Relaxed surfaces of Sb2ZnPd8 (R-3c)

Miller indices refer to the conventional cell with roughly a = 7.5 Å, c = 42.4 Å. A slab's termination, or an adsorbate's site, needn't be the most stable one. Unless it was free, the lattice is the bulk crystal's, which may come from another functional.

A (0001) slab (32 Pd, 8 Sb and 4 Zn atoms), relaxed in RPBE with the first 22 atoms held:
44
Lattice="7.7327 0 0 -3.8663 6.6967 0 0 0 28.0928" pbc="T T F"
Pd 3.866 2.232 6.336
Sb -1.243 2.294 6.901
Sb 2.501 4.473 6.901
Sb -1.258 6.626 6.901
Pd 0 0 7.609
Pd 0 4.464 7.957
Pd 4.995 0.356 8.218
Pd 1.677 2.192 8.218
Pd 4.927 4.148 8.218
Pd -1.107 2.304 9.625
Pd 2.425 4.586 9.625
Pd -1.318 6.503 9.625
Zn 3.866 2.232 9.902
Sb 0 0 10.352
Zn 0 4.464 10.802
Pd 5.184 0.193 11.078
Pd 1.442 2.11 11.078
Pd 4.973 4.393 11.078
Pd 3.866 2.232 12.537
Pd -0.995 2.695 12.539
Pd 2.03 4.487 12.539
Pd -1.034 6.211 12.539
Pd 0 0 13.035
Sb 5.064 0.079 13.911
Sb 1.403 2.272 13.911
Sb 5.132 4.346 13.911
Pd 0 4.464 14.846
Pd 2.007 0.053 15.278
Pd 6.684 1.712 15.278
Pd 2.908 4.932 15.278
Pd 3.866 2.232 15.412
Pd 1.319 2.576 16.639
Pd -2.295 4.266 16.639
Pd 0.976 6.551 16.639
Zn 0 0 17.015
Pd 2.398 0.045 18.127
Pd 6.494 2.054 18.127
Pd 2.707 4.597 18.127
Zn 3.866 2.232 18.185
Sb 0 4.464 18.291
Pd 4.996 0.038 19.356
Pd 1.401 2.351 19.356
Pd 5.202 4.308 19.356
Pd 0 0 19.581

A (10-11) slab (64 Pd, 16 Sb and 8 Zn atoms), relaxed in RPBE with the first 41 atoms held:
88
Lattice="7.7327 0 0 -3.8663 14.4998 0 0 0 27.2987" pbc="T T F"
Pd 3.866 2.503 10.663
Pd 6.291 1.043 10.768
Pd 0.995 2.576 11.121
Zn 0 14.399 11.069
Pd -2.759 14.137 11.182
Pd 2.832 9.852 11.286
Pd 2.03 12.679 11.314
Pd 0 10.435 11.687
Sb -2.645 11.322 11.667
Pd 2.548 7.018 12.024
Sb 0 7.765 12.103
Pd 5.184 8.513 12.182
Sb 2.645 4.208 12.538
Pd 0 5.096 12.519
Pd 5.703 2.852 12.891
Pd 4.901 5.679 12.919
Pd 2.759 1.394 13.023
Zn 0 1.132 13.136
Pd -0.995 12.954 13.085
Pd 1.442 14.488 13.438
Pd 3.866 13.028 13.542
Sb 1.424 11.648 13.757
Pd 3.866 10.268 13.972
Pd 1.442 8.808 14.076
Zn 3.866 7.665 14.377
Pd -0.995 10.342 14.429
Pd -1.107 7.402 14.491
Pd 1.034 3.118 14.594
Pd 1.837 5.944 14.623
Pd 3.866 3.7 14.995
Sb -1.221 4.588 14.975
Pd 1.318 0.283 15.332
Sb 3.866 1.031 15.411
Pd 6.415 1.779 15.49
Sb -2.645 11.974 15.847
Pd 0 12.861 15.827
Pd 2.03 10.618 16.199
Pd 2.832 13.444 16.228
Pd 4.973 9.16 16.331
Pd 4.862 6.22 16.393
Zn 0 8.897 16.445
Sb -2.473 10.473 7.262
Pd -0.032 9.382 7.497
Pd 5.276 7.714 7.635
Pd 2.717 6.446 7.907
Zn -0.041 6.702 7.87
Pd 2.938 9.355 7.921
Pd 5.64 4.896 8.04
Pd 5.182 2.053 8.271
Sb 2.877 3.596 8.254
Pd 0.243 2.731 8.381
Sb -0.001 0.085 8.678
Pd 1.298 13.768 8.783
Pd 2.554 0.811 8.879
Sb 1.237 11.026 9.205
Pd 3.853 11.919 9.159
Pd -1.064 12.382 9.525
Pd 0.995 5.174 9.722
Pd 1.101 8.152 9.724
Pd -1.873 9.568 9.678
Zn 3.834 7.839 9.876
Pd 3.812 5.233 10.24
Pd -1.472 6.641 10.213
Sb 6.345 3.826 10.386
Pd 2.455 7.81 16.727
Pd -0.008 6.285 16.784
Sb 2.498 5.001 17.116
Pd 2.431 2.131 17.301
Pd -0.002 3.579 17.278
Zn 0.005 0.998 17.598
Pd 5.026 0.662 17.757
Pd 4.893 3.645 17.771
Pd -1.045 10.88 17.878
Pd -2.087 13.597 17.949
Pd 3.834 11.344 18.26
Sb 1.203 12.284 18.334
Pd -1.302 7.979 18.616
Pd 1.309 9.541 18.743
Sb 3.88 8.733 18.855
Pd 4.125 6.089 19.138
Sb -0.989 5.211 19.235
Pd 1.324 6.734 19.177
Pd 3.063 13.896 19.424
Pd 1.868 3.928 19.455
Zn 3.88 2.12 19.629
Pd 6.602 2.372 19.598
Pd 1.443 1.151 19.809
Pd -0.119 13.997 19.873

A (10-11) slab (64 Pd, 16 Sb and 8 Zn atoms), relaxed in RPBE with the first 44 atoms held:
88
Lattice="7.7327 0 0 -3.8663 14.4998 0 0 0 27.2987" pbc="T T F"
Sb -2.473 10.473 6.012
Pd -0.032 9.382 6.247
Pd 5.276 7.714 6.385
Zn -0.041 6.702 6.62
Pd 2.717 6.446 6.657
Pd 2.938 9.355 6.671
Pd 5.64 4.896 6.79
Pd 5.182 2.053 7.021
Sb 2.877 3.596 7.004
Pd 0.243 2.731 7.131
Sb -0.001 0.085 7.428
Pd 1.298 13.768 7.533
Pd 2.554 0.811 7.629
Pd 3.853 11.919 7.909
Sb 1.237 11.026 7.955
Pd -1.064 12.382 8.275
Pd -1.873 9.568 8.428
Pd 0.995 5.174 8.472
Pd 1.101 8.152 8.474
Zn 3.834 7.839 8.626
Pd 3.812 5.233 8.99
Pd -1.472 6.641 8.963
Sb 6.345 3.826 9.136
Pd 3.866 2.503 9.413
Pd 6.291 1.043 9.518
Zn 0 14.399 9.819
Pd 0.995 2.576 9.871
Pd -2.759 14.137 9.932
Pd 2.832 9.852 10.036
Pd 2.03 12.679 10.064
Pd 0 10.435 10.437
Sb -2.645 11.322 10.417
Pd 2.548 7.018 10.774
Sb 0 7.765 10.853
Pd 5.184 8.513 10.932
Sb 2.645 4.208 11.288
Pd 0 5.096 11.269
Pd 5.703 2.852 11.641
Pd 4.901 5.679 11.669
Pd 2.759 1.394 11.773
Pd -0.995 12.954 11.835
Zn 0 1.132 11.886
Pd 1.442 14.488 12.188
Pd 3.866 13.028 12.292
Sb 1.4 11.671 12.528
Pd 1.404 8.784 12.844
Pd 3.826 10.262 12.765
Zn 3.857 7.688 13.13
Pd -1.149 7.439 13.214
Pd -1.03 10.325 13.162
Pd 1.03 3.1 13.334
Pd 1.879 5.922 13.367
Sb 6.508 4.577 13.713
Pd 3.867 3.665 13.751
Pd 1.327 0.241 14.06
Sb 3.871 0.985 14.144
Pd 6.407 1.78 14.207
Sb -2.681 11.879 14.647
Pd -0.066 12.843 14.683
Pd 1.897 10.617 14.945
Pd 2.824 13.361 14.984
Pd 4.827 6.199 15.078
Zn -0.092 8.891 15.228
Pd 4.928 9.135 15.194
Pd -0.042 6.275 15.494
Pd 2.407 7.807 15.474
Sb 2.483 4.973 15.851
Pd 2.428 2.083 16.037
Pd 0.014 3.565 16.019
Zn -0.018 0.975 16.311
Pd 5.025 0.626 16.487
Pd 4.897 3.61 16.486
Pd -1.099 10.851 16.735
Pd -2.177 13.547 16.706
Pd 3.758 11.273 17.04
Sb 1.174 12.242 17.132
Pd -1.335 7.921 17.404
Pd 1.261 9.493 17.51
Sb 3.822 8.665 17.668
Pd 4.11 6.028 17.859
Pd 1.305 6.681 17.902
Sb -1.005 5.175 17.966
Pd 1.89 3.894 18.195
Pd 3.035 13.882 18.171
Pd 6.585 2.345 18.326
Zn 3.877 2.09 18.357
Pd 1.414 1.137 18.535
Pd -0.18 13.978 18.589

A (10-11) slab (64 Pd, 16 Sb and 8 Zn atoms), relaxed in RPBE with the first 44 atoms held:
88
Lattice="7.7327 0 0 -3.8663 14.4998 0 0 0 27.2987" pbc="T T F"
Pd 1.443 1.151 6.239
Pd -0.119 13.997 6.176
Zn 3.88 2.12 6.42
Pd 6.602 2.372 6.451
Pd 1.868 3.928 6.594
Pd 3.063 13.896 6.625
Sb -0.989 5.211 6.814
Pd 4.125 6.089 6.911
Pd 1.324 6.734 6.872
Sb 3.88 8.733 7.194
Pd 1.309 9.541 7.305
Pd -1.302 7.979 7.433
Sb 1.203 12.284 7.714
Pd 3.834 11.344 7.788
Pd -2.087 13.597 8.1
Pd -1.045 10.88 8.17
Pd 5.026 0.662 8.292
Pd 4.893 3.645 8.277
Zn 0.005 0.998 8.45
Pd 2.431 2.131 8.748
Pd -0.002 3.579 8.771
Sb 2.498 5.001 8.933
Pd -0.008 6.285 9.265
Pd 2.455 7.81 9.322
Zn 0 8.897 9.604
Pd 4.862 6.22 9.656
Pd 4.973 9.16 9.717
Pd 2.03 10.618 9.849
Pd 2.832 13.444 9.821
Sb -2.645 11.974 10.202
Pd 0 12.861 10.222
Sb 3.866 1.031 10.638
Pd 6.415 1.779 10.559
Pd 1.318 0.283 10.717
Pd 3.866 3.7 11.054
Sb -1.221 4.588 11.073
Pd 1.837 5.944 11.426
Pd 1.034 3.118 11.454
Pd -1.107 7.402 11.558
Pd -0.995 10.342 11.62
Zn 3.866 7.665 11.671
Pd 1.442 8.808 11.973
Pd 3.866 10.268 12.077
Sb 1.424 11.648 12.292
Pd 3.871 13.035 12.531
Pd 5.288 0.008 12.627
Zn 0.019 1.1 12.943
Pd 2.721 1.345 13.01
Pd -1.005 12.971 12.966
Pd 4.878 5.681 13.097
Pd 5.771 2.879 13.156
Sb 2.634 4.2 13.505
Pd 0.007 5.13 13.536
Pd 5.156 8.501 13.804
Sb -0.014 7.83 13.932
Pd 2.515 7.021 14.001
Pd 0.04 10.506 14.406
Sb -2.632 11.41 14.452
Pd 2.032 12.722 14.732
Pd 2.878 9.934 14.786
Pd 0.987 2.588 14.912
Pd -2.781 14.108 15.037
Zn -0.087 14.353 15.048
Pd 6.297 0.994 15.246
Pd 3.857 2.497 15.277
Sb 6.357 3.836 15.665
Pd 3.851 5.229 15.78
Pd -1.454 6.67 15.817
Zn 3.838 7.838 16.122
Pd 1.032 5.232 16.277
Pd 1.122 8.2 16.297
Pd -1.917 9.587 16.316
Pd -1.106 12.355 16.777
Sb 1.256 11.089 16.853
Pd 3.805 12.047 16.951
Pd 2.541 0.901 17.205
Pd 1.26 13.823 17.285
Sb -0.058 0.222 17.47
Pd 5.219 2.128 17.696
Pd 0.276 2.856 17.692
Sb 2.915 3.64 17.764
Pd 5.666 4.961 18.007
Pd 2.749 6.49 18.105
Pd 2.985 9.408 18.069
Zn -0.01 6.742 18.152
Pd 5.303 7.767 18.385
Pd -0.037 9.434 18.501
Sb -2.442 10.574 18.739

A (10-11) slab with H added as an adsorbate (1 H, 64 Pd, 16 Sb and 8 Zn atoms), relaxed in RPBE with the first 44 atoms held:
89
Lattice="7.7327 0 0 -3.8663 14.4998 0 0 0 27.2987" pbc="T T F"
Sb -2.473 10.473 6.012
Pd -0.032 9.382 6.247
Pd 5.276 7.714 6.385
Zn -0.041 6.702 6.62
Pd 2.717 6.446 6.657
Pd 2.938 9.355 6.671
Pd 5.64 4.896 6.79
Pd 5.182 2.053 7.021
Sb 2.877 3.596 7.004
Pd 0.243 2.731 7.131
Sb -0.001 0.085 7.428
Pd 1.298 13.768 7.533
Pd 2.554 0.811 7.629
Pd 3.853 11.919 7.909
Sb 1.237 11.026 7.955
Pd -1.064 12.382 8.275
Pd -1.873 9.568 8.428
Pd 0.995 5.174 8.472
Pd 1.101 8.152 8.474
Zn 3.834 7.839 8.626
Pd 3.812 5.233 8.99
Pd -1.472 6.641 8.963
Sb 6.345 3.826 9.136
Pd 3.866 2.503 9.413
Pd 6.291 1.043 9.518
Zn 0 14.399 9.819
Pd 0.995 2.576 9.871
Pd -2.759 14.137 9.932
Pd 2.832 9.852 10.036
Pd 2.03 12.679 10.064
Pd 0 10.435 10.437
Sb -2.645 11.322 10.417
Pd 2.548 7.018 10.774
Sb 0 7.765 10.853
Pd 5.184 8.513 10.932
Sb 2.645 4.208 11.288
Pd 0 5.096 11.269
Pd 5.703 2.852 11.641
Pd 4.901 5.679 11.669
Pd 2.759 1.394 11.773
Pd -0.995 12.954 11.835
Zn 0 1.132 11.886
Pd 1.442 14.488 12.188
Pd 3.866 13.028 12.292
Sb 1.399 11.673 12.53
Pd 1.404 8.795 12.834
Pd 3.828 10.263 12.768
Zn 3.857 7.686 13.13
Pd -1.142 7.426 13.213
Pd -1.035 10.322 13.162
Pd 1.035 3.099 13.329
Pd 1.873 5.925 13.366
Pd 3.872 3.683 13.749
Sb -1.221 4.581 13.723
Pd 1.34 0.237 14.058
Sb 3.879 0.998 14.139
Pd 6.417 1.782 14.213
Sb -2.671 11.888 14.648
Pd -0.058 12.851 14.682
Pd 1.884 10.618 14.947
Pd 2.838 13.357 15.013
Pd 4.834 6.215 15.091
Zn -0.095 8.886 15.224
Pd 4.925 9.141 15.192
Pd -0.031 6.279 15.507
Pd 2.403 7.819 15.458
Sb 2.494 4.99 15.859
Pd 2.451 2.103 16.041
Pd 0.03 3.565 16.004
Zn 0.01 0.98 16.309
Pd 5.024 0.632 16.473
Pd 4.936 3.611 16.481
Pd -1.086 10.844 16.717
Pd -2.155 13.543 16.718
Pd 3.768 11.269 17.033
Sb 1.171 12.241 17.147
Pd -1.337 7.907 17.4
Pd 1.269 9.495 17.511
Sb 3.815 8.642 17.655
Pd 4.13 6.008 17.883
Pd 1.322 6.694 17.908
Sb -0.976 5.15 17.983
Pd 1.897 3.9 18.2
Pd 3.053 13.884 18.186
Zn 3.883 2.121 18.35
Pd 6.583 2.31 18.344
Pd 1.414 1.13 18.577
Pd -0.156 14.026 18.589
H 7.42 0.867 19.174

A (10-11) slab with H added as an adsorbate (1 H, 64 Pd, 16 Sb and 8 Zn atoms), relaxed in RPBE with the first 44 atoms held:
89
Lattice="7.7327 0 0 -3.8663 14.4998 0 0 0 27.2987" pbc="T T F"
Pd 1.443 1.151 6.239
Pd -0.119 13.997 6.176
Zn 3.88 2.12 6.42
Pd 6.602 2.372 6.451
Pd 1.868 3.928 6.594
Pd 3.063 13.896 6.625
Sb -0.989 5.211 6.814
Pd 4.125 6.089 6.911
Pd 1.324 6.734 6.872
Sb 3.88 8.733 7.194
Pd 1.309 9.541 7.305
Pd -1.302 7.979 7.433
Sb 1.203 12.284 7.714
Pd 3.834 11.344 7.788
Pd -2.087 13.597 8.1
Pd -1.045 10.88 8.17
Pd 5.026 0.662 8.292
Pd 4.893 3.645 8.277
Zn 0.005 0.998 8.45
Pd 2.431 2.131 8.748
Pd -0.002 3.579 8.771
Sb 2.498 5.001 8.933
Pd -0.008 6.285 9.265
Pd 2.455 7.81 9.322
Zn 0 8.897 9.604
Pd 4.862 6.22 9.656
Pd 4.973 9.16 9.717
Pd 2.03 10.618 9.849
Pd 2.832 13.444 9.821
Sb -2.645 11.974 10.202
Pd 0 12.861 10.222
Sb 3.866 1.031 10.638
Pd 6.415 1.779 10.559
Pd 1.318 0.283 10.717
Pd 3.866 3.7 11.054
Sb -1.221 4.588 11.073
Pd 1.837 5.944 11.426
Pd 1.034 3.118 11.454
Pd -1.107 7.402 11.558
Pd -0.995 10.342 11.62
Zn 3.866 7.665 11.671
Pd 1.442 8.808 11.973
Pd 3.866 10.268 12.077
Sb 1.424 11.648 12.292
Pd 3.877 13.031 12.534
Pd 1.425 14.496 12.618
Zn 0.016 1.096 12.943
Pd 2.72 1.348 13.008
Pd -1.011 12.974 12.965
Pd 4.873 5.679 13.086
Pd 5.767 2.878 13.157
Sb 2.63 4.195 13.509
Pd 0.005 5.123 13.538
Pd 5.161 8.5 13.807
Sb -0.009 7.827 13.93
Pd 2.519 7.019 14.017
Pd 0.065 10.506 14.393
Sb -2.622 11.398 14.458
Pd 2.036 12.718 14.738
Pd 2.896 9.934 14.815
Pd 0.976 2.572 14.917
Pd -2.797 14.097 15.048
Zn -0.093 14.358 15.043
Pd 6.279 0.988 15.238
Pd 3.848 2.5 15.282
Sb 6.358 3.83 15.676
Pd 3.874 5.231 15.767
Pd -1.437 6.66 15.823
Zn 3.865 7.836 16.132
Pd 1.068 5.23 16.267
Pd 1.118 8.203 16.289
Pd -1.842 9.556 16.31
Pd -1.085 12.353 16.717
Sb 1.274 11.085 16.869
Pd 3.819 12.045 16.968
Pd 2.521 0.919 17.197
Pd 1.254 13.822 17.288
Sb 7.653 0.243 17.467
Pd 5.22 2.123 17.699
Pd 0.277 2.877 17.705
Sb 2.925 3.661 17.775
Pd 5.643 4.95 18.018
Pd 2.73 6.506 18.123
Zn -0.029 6.73 18.134
Pd 3.018 9.421 18.101
Pd 5.291 7.775 18.452
Pd -0.012 9.397 18.508
Sb -2.378 10.61 18.707
H 3.513 7.88 19.034

A (10-11) slab with H added as an adsorbate (1 H, 64 Pd, 16 Sb and 8 Zn atoms), relaxed in RPBE with the first 44 atoms held:
89
Lattice="7.7327 0 0 -3.8663 14.4998 0 0 0 27.2987" pbc="T T F"
Pd 1.443 1.151 6.239
Pd -0.119 13.997 6.176
Zn 3.88 2.12 6.42
Pd 6.602 2.372 6.451
Pd 1.868 3.928 6.594
Pd 3.063 13.896 6.625
Sb -0.989 5.211 6.814
Pd 4.125 6.089 6.911
Pd 1.324 6.734 6.872
Sb 3.88 8.733 7.194
Pd 1.309 9.541 7.305
Pd -1.302 7.979 7.433
Sb 1.203 12.284 7.714
Pd 3.834 11.344 7.788
Pd -2.087 13.597 8.1
Pd -1.045 10.88 8.17
Pd 5.026 0.662 8.292
Pd 4.893 3.645 8.277
Zn 0.005 0.998 8.45
Pd 2.431 2.131 8.748
Pd -0.002 3.579 8.771
Sb 2.498 5.001 8.933
Pd -0.008 6.285 9.265
Pd 2.455 7.81 9.322
Zn 0 8.897 9.604
Pd 4.862 6.22 9.656
Pd 4.973 9.16 9.717
Pd 2.03 10.618 9.849
Pd 2.832 13.444 9.821
Sb -2.645 11.974 10.202
Pd 0 12.861 10.222
Sb 3.866 1.031 10.638
Pd 6.415 1.779 10.559
Pd 1.318 0.283 10.717
Pd 3.866 3.7 11.054
Sb -1.221 4.588 11.073
Pd 1.837 5.944 11.426
Pd 1.034 3.118 11.454
Pd -1.107 7.402 11.558
Pd -0.995 10.342 11.62
Zn 3.866 7.665 11.671
Pd 1.442 8.808 11.973
Pd 3.866 10.268 12.077
Sb 1.424 11.648 12.292
Pd 3.884 13.037 12.539
Pd 1.43 14.492 12.611
Zn 0.03 1.111 12.954
Pd 2.731 1.361 13.024
Pd -0.997 12.974 12.971
Pd 5.738 2.856 13.137
Pd 4.876 5.672 13.101
Sb 2.629 4.185 13.527
Pd 0.005 5.107 13.52
Pd 5.166 8.5 13.801
Sb -0.006 7.81 13.928
Pd 2.524 7.009 14.007
Pd 0.057 10.489 14.405
Sb -2.616 11.408 14.458
Pd 2.034 12.72 14.732
Pd 2.895 9.939 14.793
Pd 1.003 2.553 14.995
Pd -2.786 14.102 15.042
Zn -0.093 14.362 15.057
Pd 6.286 0.995 15.221
Pd 3.874 2.501 15.315
Sb 6.368 3.844 15.637
Pd 3.884 5.237 15.803
Pd -1.442 6.678 15.836
Zn 3.842 7.839 16.123
Pd 1.068 5.234 16.233
Pd 1.123 8.216 16.291
Pd -1.902 9.572 16.318
Pd -1.096 12.345 16.765
Sb 1.268 11.087 16.861
Pd 3.814 12.063 16.962
Pd 2.531 0.925 17.222
Pd 1.253 13.828 17.277
Sb -0.07 0.268 17.45
Pd 5.262 2.125 17.78
Pd 0.272 2.925 17.815
Sb 2.938 3.642 17.784
Pd 5.762 4.901 18.043
Pd 2.73 6.489 18.1
Zn 0.013 6.736 18.145
Pd 2.992 9.404 18.072
Pd 5.307 7.735 18.374
Pd -0.03 9.429 18.511
H 6.371 3.287 18.717
Sb -2.438 10.564 18.735

A (10-11) slab with S added as an adsorbate (64 Pd, 1 S, 16 Sb and 8 Zn atoms), relaxed in RPBE with the first 44 atoms held:
89
Lattice="7.7327 0 0 -3.8663 14.4998 0 0 0 27.2987" pbc="T T F"
Sb -2.473 10.473 6.012
Pd -0.032 9.382 6.247
Pd 5.276 7.714 6.385
Zn -0.041 6.702 6.62
Pd 2.717 6.446 6.657
Pd 2.938 9.355 6.671
Pd 5.64 4.896 6.79
Pd 5.182 2.053 7.021
Sb 2.877 3.596 7.004
Pd 0.243 2.731 7.131
Sb -0.001 0.085 7.428
Pd 1.298 13.768 7.533
Pd 2.554 0.811 7.629
Pd 3.853 11.919 7.909
Sb 1.237 11.026 7.955
Pd -1.064 12.382 8.275
Pd -1.873 9.568 8.428
Pd 0.995 5.174 8.472
Pd 1.101 8.152 8.474
Zn 3.834 7.839 8.626
Pd 3.812 5.233 8.99
Pd -1.472 6.641 8.963
Sb 6.345 3.826 9.136
Pd 3.866 2.503 9.413
Pd 6.291 1.043 9.518
Zn 0 14.399 9.819
Pd 0.995 2.576 9.871
Pd -2.759 14.137 9.932
Pd 2.832 9.852 10.036
Pd 2.03 12.679 10.064
Pd 0 10.435 10.437
Sb -2.645 11.322 10.417
Pd 2.548 7.018 10.774
Sb 0 7.765 10.853
Pd 5.184 8.513 10.932
Sb 2.645 4.208 11.288
Pd 0 5.096 11.269
Pd 5.703 2.852 11.641
Pd 4.901 5.679 11.669
Pd 2.759 1.394 11.773
Pd -0.995 12.954 11.835
Zn 0 1.132 11.886
Pd 1.442 14.488 12.188
Pd 3.866 13.028 12.292
Sb 1.4 11.672 12.521
Pd 1.412 8.794 12.834
Pd 3.837 10.266 12.769
Zn 3.865 7.686 13.135
Pd -1.128 7.421 13.224
Pd -1.028 10.322 13.175
Pd 1.028 3.096 13.334
Pd 1.859 5.93 13.361
Pd 3.875 3.673 13.737
Sb -1.221 4.578 13.725
Pd 1.316 0.24 14.106
Sb 3.859 0.991 14.162
Pd 6.391 1.765 14.214
Sb -2.681 11.908 14.643
Pd -0.074 12.865 14.675
Pd 1.875 10.621 14.937
Pd 2.795 13.37 14.973
Pd 4.847 6.218 15.095
Zn -0.084 8.865 15.233
Pd 4.931 9.15 15.197
Pd -0.014 6.256 15.539
Pd 2.41 7.816 15.462
Sb 2.499 4.977 15.837
Pd 2.425 2.166 16.036
Pd -0.014 3.531 16.01
Zn -0.052 0.953 16.359
Pd 4.913 3.63 16.46
Pd 4.995 0.622 16.552
Pd -1.041 10.855 16.677
Pd -2.152 13.518 16.782
Pd 3.755 11.265 17.022
Sb 1.19 12.331 17.138
Pd -1.333 7.921 17.408
Pd 1.289 9.579 17.506
Sb 3.814 8.642 17.656
Pd 4.127 6.007 17.881
Pd 1.331 6.829 17.933
Sb -0.947 5.169 17.999
Pd 1.77 4.052 18.194
Pd 3.029 13.892 18.329
Zn 3.852 2.176 18.363
Pd 6.528 2.389 18.355
Pd 1.411 1.327 18.581
Pd -0.129 14.015 18.764
S -2.483 13.595 19.142

A (10-11) slab with S added as an adsorbate (64 Pd, 1 S, 16 Sb and 8 Zn atoms), relaxed in RPBE with the first 44 atoms held:
89
Lattice="7.7327 0 0 -3.8663 14.4998 0 0 0 27.2987" pbc="T T F"
Sb -2.473 10.473 6.012
Pd -0.032 9.382 6.247
Pd 5.276 7.714 6.385
Zn -0.041 6.702 6.62
Pd 2.717 6.446 6.657
Pd 2.938 9.355 6.671
Pd 5.64 4.896 6.79
Pd 5.182 2.053 7.021
Sb 2.877 3.596 7.004
Pd 0.243 2.731 7.131
Sb -0.001 0.085 7.428
Pd 1.298 13.768 7.533
Pd 2.554 0.811 7.629
Pd 3.853 11.919 7.909
Sb 1.237 11.026 7.955
Pd -1.064 12.382 8.275
Pd -1.873 9.568 8.428
Pd 0.995 5.174 8.472
Pd 1.101 8.152 8.474
Zn 3.834 7.839 8.626
Pd 3.812 5.233 8.99
Pd -1.472 6.641 8.963
Sb 6.345 3.826 9.136
Pd 3.866 2.503 9.413
Pd 6.291 1.043 9.518
Zn 0 14.399 9.819
Pd 0.995 2.576 9.871
Pd -2.759 14.137 9.932
Pd 2.832 9.852 10.036
Pd 2.03 12.679 10.064
Pd 0 10.435 10.437
Sb -2.645 11.322 10.417
Pd 2.548 7.018 10.774
Sb 0 7.765 10.853
Pd 5.184 8.513 10.932
Sb 2.645 4.208 11.288
Pd 0 5.096 11.269
Pd 5.703 2.852 11.641
Pd 4.901 5.679 11.669
Pd 2.759 1.394 11.773
Pd -0.995 12.954 11.835
Zn 0 1.132 11.886
Pd 1.442 14.488 12.188
Pd 3.866 13.028 12.292
Sb 1.4 11.675 12.527
Pd 1.404 8.797 12.828
Pd 3.832 10.267 12.761
Zn 3.847 7.692 13.118
Pd -1.147 7.43 13.21
Pd -1.029 10.324 13.164
Pd 1.03 3.104 13.327
Pd 1.865 5.926 13.368
Pd 3.856 3.679 13.731
Sb 6.497 4.574 13.725
Pd 1.345 0.244 14.064
Sb 3.892 0.998 14.15
Pd 6.435 1.781 14.214
Sb -2.666 11.892 14.639
Pd -0.047 12.857 14.683
Pd 1.894 10.612 14.94
Pd 4.813 6.225 15.067
Pd 2.861 13.353 15.07
Zn -0.094 8.881 15.216
Pd 4.918 9.135 15.185
Pd -0.052 6.271 15.494
Pd 2.391 7.811 15.452
Sb 2.502 4.969 15.861
Pd 0.068 3.557 16.008
Pd 2.481 2.099 16.068
Zn 0.028 0.988 16.335
Pd 4.989 3.633 16.417
Pd 5.078 0.693 16.483
Pd -1.096 10.822 16.703
Pd -2.132 13.538 16.716
Pd 3.772 11.237 17.024
Sb 1.154 12.213 17.126
Pd -1.345 7.914 17.396
Pd 1.259 9.483 17.513
Sb 3.801 8.615 17.647
Pd 4.12 5.984 17.876
Pd 1.318 6.682 17.886
Sb -0.988 5.19 17.969
Pd 1.871 3.899 18.219
Pd 3.068 13.791 18.195
Zn 3.915 2.197 18.353
Pd 6.571 2.435 18.416
Pd -0.113 14.056 18.544
Pd 1.472 1.127 18.597
S 7.349 0.811 19.888

A (10-11) slab with S added as an adsorbate (64 Pd, 1 S, 16 Sb and 8 Zn atoms), relaxed in RPBE with the first 44 atoms held:
89
Lattice="7.7327 0 0 -3.8663 14.4998 0 0 0 27.2987" pbc="T T F"
Pd 1.443 1.151 6.239
Pd -0.119 13.997 6.176
Zn 3.88 2.12 6.42
Pd 6.602 2.372 6.451
Pd 1.868 3.928 6.594
Pd 3.063 13.896 6.625
Sb -0.989 5.211 6.814
Pd 4.125 6.089 6.911
Pd 1.324 6.734 6.872
Sb 3.88 8.733 7.194
Pd 1.309 9.541 7.305
Pd -1.302 7.979 7.433
Sb 1.203 12.284 7.714
Pd 3.834 11.344 7.788
Pd -2.087 13.597 8.1
Pd -1.045 10.88 8.17
Pd 5.026 0.662 8.292
Pd 4.893 3.645 8.277
Zn 0.005 0.998 8.45
Pd 2.431 2.131 8.748
Pd -0.002 3.579 8.771
Sb 2.498 5.001 8.933
Pd -0.008 6.285 9.265
Pd 2.455 7.81 9.322
Zn 0 8.897 9.604
Pd 4.862 6.22 9.656
Pd 4.973 9.16 9.717
Pd 2.03 10.618 9.849
Pd 2.832 13.444 9.821
Sb -2.645 11.974 10.202
Pd 0 12.861 10.222
Sb 3.866 1.031 10.638
Pd 6.415 1.779 10.559
Pd 1.318 0.283 10.717
Pd 3.866 3.7 11.054
Sb -1.221 4.588 11.073
Pd 1.837 5.944 11.426
Pd 1.034 3.118 11.454
Pd -1.107 7.402 11.558
Pd -0.995 10.342 11.62
Zn 3.866 7.665 11.671
Pd 1.442 8.808 11.973
Pd 3.866 10.268 12.077
Sb 1.424 11.648 12.292
Pd 3.878 13.029 12.53
Pd 5.296 0.013 12.624
Zn 0.025 1.091 12.956
Pd 2.728 1.346 13.014
Pd -1.005 12.976 12.963
Pd 4.883 5.682 13.114
Pd 5.787 2.883 13.156
Sb 2.642 4.201 13.502
Pd 0.02 5.123 13.547
Pd 5.14 8.494 13.825
Sb -0.026 7.815 13.925
Pd 2.518 7.041 14.018
Pd 0.049 10.5 14.379
Sb -2.616 11.391 14.446
Pd 2.031 12.74 14.725
Pd 2.876 9.939 14.797
Pd 1.002 2.575 14.914
Pd -2.803 14.063 15.059
Zn -0.1 14.351 15.053
Pd 6.302 1.001 15.269
Pd 3.867 2.504 15.285
Sb 6.365 3.832 15.66
Pd 3.816 5.252 15.792
Pd -1.481 6.678 15.835
Zn 3.791 7.872 16.187
Pd 1.003 5.236 16.317
Pd 1.042 8.242 16.264
Pd -1.872 9.575 16.32
Sb 1.211 11.101 16.829
Pd -1.139 12.358 16.829
Pd 3.772 11.968 16.941
Pd 2.518 0.875 17.202
Pd 1.239 13.812 17.282
Sb 7.66 0.16 17.489
Pd 5.182 2.093 17.719
Pd 0.243 2.807 17.672
Sb 2.884 3.601 17.747
Pd 5.636 4.913 17.98
Pd 2.79 6.397 18.191
Zn -0.112 6.703 18.188
Pd 2.836 9.437 18.242
Pd 5.249 7.788 18.396
Pd -0.056 9.44 18.58
Sb -2.5 10.548 18.737
S 1.542 7.9 19.553
